Relaxed structures from a DFT study of the reaction C2H2(g) → C2H2* (addition to dangling bonds; one C atom bonds to each site) at the two atoms of one dimer (bare Ge and bare Ge) on otherwise H-covered Ge(001)-2×1

They can include metastable forms and reference structures, such as a clean host or a free molecule. Learned potentials proposed many of the starting structures, and made any amorphous part.

A slab (C2Ge112H48), relaxed in r2SCAN+rVV10 with the first 64 atoms held:
162
Lattice="16.001 0 0 0 16.001 0 0 0 25" pbc="T T F"
H 2 0.829 6
H 6 0.829 6
H 10.001 0.829 6
H 14.001 0.829 6
H 2 3.171 6
H 6 3.171 6
H 10.001 3.171 6
H 14.001 3.171 6
H 2 4.829 6
H 6 4.829 6
H 10.001 4.829 6
H 14.001 4.829 6
H 2 7.171 6
H 6 7.171 6
H 10.001 7.171 6
H 14.001 7.171 6
H 2 8.83 6
H 6 8.83 6
H 10.001 8.83 6
H 14.001 8.83 6
H 2 11.172 6
H 6 11.172 6
H 10.001 11.172 6
H 14.001 11.172 6
H 2 12.83 6
H 6 12.83 6
H 10.001 12.83 6
H 14.001 12.83 6
H 2 15.172 6
H 6 15.172 6
H 10.001 15.172 6
H 14.001 15.172 6
Ge 2 2 7
Ge 6 2 7
Ge 10.001 2 7
Ge 14.001 2 7
Ge 2 6 7
Ge 6 6 7
Ge 10.001 6 7
Ge 14.001 6 7
Ge 2 10.001 7
Ge 6 10.001 7
Ge 10.001 10.001 7
Ge 14.001 10.001 7
Ge 2 14.001 7
Ge 6 14.001 7
Ge 10.001 14.001 7
Ge 14.001 14.001 7
Ge 0 2 8.414
Ge 4 2 8.414
Ge 8.001 2 8.414
Ge 12.001 2 8.414
Ge 0 6 8.414
Ge 4 6 8.414
Ge 8.001 6 8.414
Ge 12.001 6 8.414
Ge 0 10.001 8.414
Ge 4 10.001 8.414
Ge 8.001 10.001 8.414
Ge 12.001 10.001 8.414
Ge 0 14.001 8.414
Ge 4 14.001 8.414
Ge 8.001 14.001 8.414
Ge 12.001 14.001 8.414
Ge 4.032 0 9.823
Ge 7.971 0 9.823
Ge 12.034 0 9.822
Ge 15.969 0 9.821
Ge 4.026 3.999 9.82
Ge 7.972 4.001 9.824
Ge 12.032 4.001 9.824
Ge 15.962 4.002 9.825
Ge 4.026 8.001 9.82
Ge 7.974 8.001 9.819
Ge 12.039 8 9.822
Ge 15.964 8.001 9.822
Ge 4.029 12.001 9.821
Ge 7.974 11.999 9.824
Ge 12.036 12.001 9.823
Ge 15.965 12 9.824
Ge 2 0 11.149
Ge 10.003 0 11.15
Ge 1.995 4 11.148
Ge 1.996 7.999 11.147
Ge 10.004 7.999 11.143
Ge 1.998 12.001 11.148
Ge 10.003 4.002 11.156
Ge 10.007 12.001 11.153
Ge 6.003 -0.001 11.321
Ge 14.003 0.001 11.32
Ge 5.997 3.992 11.312
Ge 13.995 4.011 11.331
Ge 6 7.998 11.307
Ge 14.004 8 11.329
Ge 6.001 12.006 11.315
Ge 13.999 11.993 11.328
Ge 1.998 2 12.512
Ge 10.006 1.999 12.515
Ge 1.992 6 12.511
Ge 10.035 6.01 12.52
Ge 1.994 10 12.51
Ge 10.05 9.992 12.513
Ge 1.999 14.001 12.512
Ge 10.008 14.002 12.514
Ge 6.001 1.999 12.785
Ge 13.998 2.002 12.78
Ge 5.982 5.998 12.762
Ge 13.97 6.008 12.803
Ge 5.989 9.997 12.765
Ge 13.975 9.996 12.798
Ge 6.003 14 12.785
Ge 13.999 14.001 12.779
Ge 8.101 5.966 14.038
Ge 8.124 10.036 14.03
Ge 0.115 2.001 14.07
Ge 3.881 1.999 14.07
Ge 8.121 1.995 14.072
Ge 11.886 2.01 14.076
Ge 0.106 6.002 14.067
Ge 3.877 5.997 14.068
Ge 11.872 6.125 14.139
Ge 11.881 9.885 14.137
Ge 0.109 9.999 14.066
Ge 3.879 10.001 14.068
Ge 0.116 14.001 14.07
Ge 3.883 14.003 14.07
Ge 8.124 14 14.072
Ge 11.887 13.994 14.076
Ge 8.99 7.989 15.107
Ge 0.751 0 15.331
Ge 3.246 0 15.332
Ge 11.258 0.001 15.333
Ge 0.748 4.004 15.329
Ge 3.243 3.998 15.331
Ge 8.784 3.996 15.32
Ge 11.282 4.042 15.307
Ge 0.746 8 15.33
Ge 3.242 7.998 15.326
Ge 0.748 11.997 15.329
Ge 3.244 12.002 15.328
Ge 8.792 12.003 15.327
Ge 11.289 11.964 15.311
Ge 8.761 15.999 15.336
Ge 11.477 8.01 15.779
H 0.218 -0.001 16.774
H 3.783 0.001 16.774
H 11.785 0.002 16.778
H 0.217 4 16.774
H 3.783 4.004 16.773
H 8.225 4.026 16.759
H 11.766 3.998 16.77
H 0.223 8.001 16.777
H 3.789 8.002 16.768
H 6.695 9.253 16.846
H 0.221 11.999 16.775
H 3.786 11.996 16.771
H 8.221 11.97 16.759
H 11.778 12.009 16.771
H 8.222 15.998 16.777
C 7.404 8.492 17.081
C 8.19 7.621 17.387
H 8.804 6.853 17.8

A slab (C2Ge112H48), relaxed in r2SCAN+rVV10 with the first 64 atoms held:
162
Lattice="16.001 0 0 0 16.001 0 0 0 25" pbc="T T F"
H 2 0.829 6
H 6 0.829 6
H 10.001 0.829 6
H 14.001 0.829 6
H 2 3.171 6
H 6 3.171 6
H 10.001 3.171 6
H 14.001 3.171 6
H 2 4.829 6
H 6 4.829 6
H 10.001 4.829 6
H 14.001 4.829 6
H 2 7.171 6
H 6 7.171 6
H 10.001 7.171 6
H 14.001 7.171 6
H 2 8.83 6
H 6 8.83 6
H 10.001 8.83 6
H 14.001 8.83 6
H 2 11.172 6
H 6 11.172 6
H 10.001 11.172 6
H 14.001 11.172 6
H 2 12.83 6
H 6 12.83 6
H 10.001 12.83 6
H 14.001 12.83 6
H 2 15.172 6
H 6 15.172 6
H 10.001 15.172 6
H 14.001 15.172 6
Ge 2 2 7
Ge 6 2 7
Ge 10.001 2 7
Ge 14.001 2 7
Ge 2 6 7
Ge 6 6 7
Ge 10.001 6 7
Ge 14.001 6 7
Ge 2 10.001 7
Ge 6 10.001 7
Ge 10.001 10.001 7
Ge 14.001 10.001 7
Ge 2 14.001 7
Ge 6 14.001 7
Ge 10.001 14.001 7
Ge 14.001 14.001 7
Ge 0 2 8.414
Ge 4 2 8.414
Ge 8.001 2 8.414
Ge 12.001 2 8.414
Ge 0 6 8.414
Ge 4 6 8.414
Ge 8.001 6 8.414
Ge 12.001 6 8.414
Ge 0 10.001 8.414
Ge 4 10.001 8.414
Ge 8.001 10.001 8.414
Ge 12.001 10.001 8.414
Ge 0 14.001 8.414
Ge 4 14.001 8.414
Ge 8.001 14.001 8.414
Ge 12.001 14.001 8.414
Ge 4.032 0 9.823
Ge 7.971 0 9.823
Ge 12.034 0 9.822
Ge 15.97 0 9.821
Ge 4.026 3.999 9.82
Ge 7.972 4.002 9.824
Ge 12.032 4.001 9.825
Ge 15.962 4.002 9.825
Ge 4.026 8 9.819
Ge 7.973 8.001 9.819
Ge 12.04 8 9.822
Ge 15.964 8.001 9.822
Ge 4.029 12.001 9.821
Ge 7.973 11.999 9.825
Ge 12.035 12.001 9.823
Ge 15.965 12 9.824
Ge 2 0 11.149
Ge 10.003 0 11.149
Ge 1.996 4 11.148
Ge 1.996 8 11.147
Ge 10.005 8 11.142
Ge 1.998 12.001 11.148
Ge 10.001 4.003 11.157
Ge 10.006 12.001 11.153
Ge 6.002 -0.001 11.32
Ge 14.003 0 11.32
Ge 5.997 3.993 11.313
Ge 13.996 4.01 11.33
Ge 5.999 7.999 11.306
Ge 14.004 8.001 11.329
Ge 6 12.005 11.315
Ge 13.999 11.993 11.329
Ge 1.998 2 12.511
Ge 10.006 1.999 12.514
Ge 1.993 6.001 12.511
Ge 10.038 6.012 12.522
Ge 1.995 10 12.51
Ge 10.054 9.992 12.512
Ge 1.999 14.001 12.511
Ge 10.008 14.002 12.514
Ge 6 1.999 12.784
Ge 13.999 2.001 12.779
Ge 5.981 6 12.763
Ge 13.972 6.007 12.802
Ge 5.987 9.996 12.766
Ge 13.977 9.996 12.8
Ge 6.002 14 12.784
Ge 13.999 14.001 12.779
Ge 8.101 5.97 14.039
Ge 8.123 10.031 14.027
Ge 0.115 2.001 14.071
Ge 3.881 2 14.07
Ge 8.121 1.995 14.071
Ge 11.886 2.009 14.076
Ge 0.107 6.002 14.067
Ge 3.876 5.998 14.069
Ge 11.876 6.125 14.14
Ge 11.883 9.882 14.138
Ge 0.11 9.999 14.066
Ge 3.879 10 14.07
Ge 0.116 14 14.07
Ge 3.882 14.002 14.07
Ge 8.122 14.003 14.07
Ge 11.887 13.994 14.076
Ge 9.009 7.994 15.106
Ge 0.751 0 15.331
Ge 3.246 0 15.332
Ge 8.762 -0.001 15.336
Ge 11.258 0.001 15.332
Ge 0.748 4.004 15.329
Ge 3.244 3.999 15.331
Ge 8.787 3.996 15.315
Ge 11.285 4.041 15.307
Ge 0.748 8 15.33
Ge 3.244 7.999 15.329
Ge 0.749 11.997 15.329
Ge 3.245 12.002 15.328
Ge 8.791 12.002 15.317
Ge 11.29 11.963 15.31
Ge 11.481 8.006 15.783
H 0.218 -0.001 16.774
H 3.784 0 16.774
H 11.785 0.001 16.778
H 0.218 4 16.774
H 3.783 4.004 16.773
H 8.229 4.026 16.756
H 11.765 3.995 16.771
H 0.22 8.001 16.776
H 3.788 8.001 16.771
H 0.221 11.998 16.774
H 3.786 11.998 16.771
H 8.218 11.964 16.75
H 11.772 12.009 16.772
H 8.221 15.999 16.777
H 7.065 9.558 17.046
C 7.524 8.601 17.16
C 8.048 7.524 17.339
H 8.434 6.571 17.625
